Relaxed crystal structures

Ba3SnBr2 (Immm), relaxed in r2SCAN+rVV10:
{"group": "Immm", "cell": {"a": 4.999, "b": 6.823, "c": 14.264}, "sites": [["Ba", "2a", 0, 0, 0], ["Ba", "4i", 0, 0, 0.3391], ["Sn", "2d", 0.5, 0, 0.5], ["Br", "4j", 0.5, 0, 0.1671]]}

Rb2BaBr4 (I-42d), relaxed in r2SCAN+rVV10:
{"group": "I-42d", "cell": {"a": 9.898, "c": 10.039}, "sites": [["Rb", "8d", 0.3849, 0.25, 0.125], ["Ba", "4a", 0, 0, 0], ["Br", "16e", 0.0713, 0.1796, 0.2919]]}

BaCaBr4 (P2/c), relaxed in r2SCAN+rVV10:
{"group": "P2/c", "cell": {"a": 7.335, "b": 7.593, "c": 7.608, "beta": 100.41}, "sites": [["Ba", "2e", 0, 0.2311, 0.25], ["Ca", "2f", 0.5, 0.6703, 0.25], ["Br", "4g", 0.2549, 0.0631, 0.5971], ["Br", "4g", 0.2538, 0.4404, 0.9904]]}

Ba2Al2Br (P63/mmc), relaxed in r2SCAN+rVV10:
{"group": "P6_3/mmc", "cell": {"a": 4.58, "c": 18.639}, "sites": [["Ba", "4e", 0, 0, 0.1275], ["Al", "4f", "1/3", "2/3", 0.5012], ["Br", "2c", "1/3", "2/3", 0.25]]}

Ba3SiBr2 (Immm), relaxed in r2SCAN+rVV10:
{"group": "Immm", "cell": {"a": 4.83, "b": 6.663, "c": 14.326}, "sites": [["Ba", "2a", 0, 0, 0], ["Ba", "4i", 0, 0, 0.3493], ["Si", "2d", 0.5, 0, 0.5], ["Br", "4j", 0.5, 0, 0.17]]}

Cs2BaBr4 (I-42d), relaxed in r2SCAN+rVV10:
{"group": "I-42d", "cell": {"a": 10.134, "c": 10.461}, "sites": [["Cs", "8d", 0.3898, 0.25, 0.125], ["Ba", "4a", 0, 0, 0], ["Br", "16e", 0.0713, 0.1844, 0.285]]}
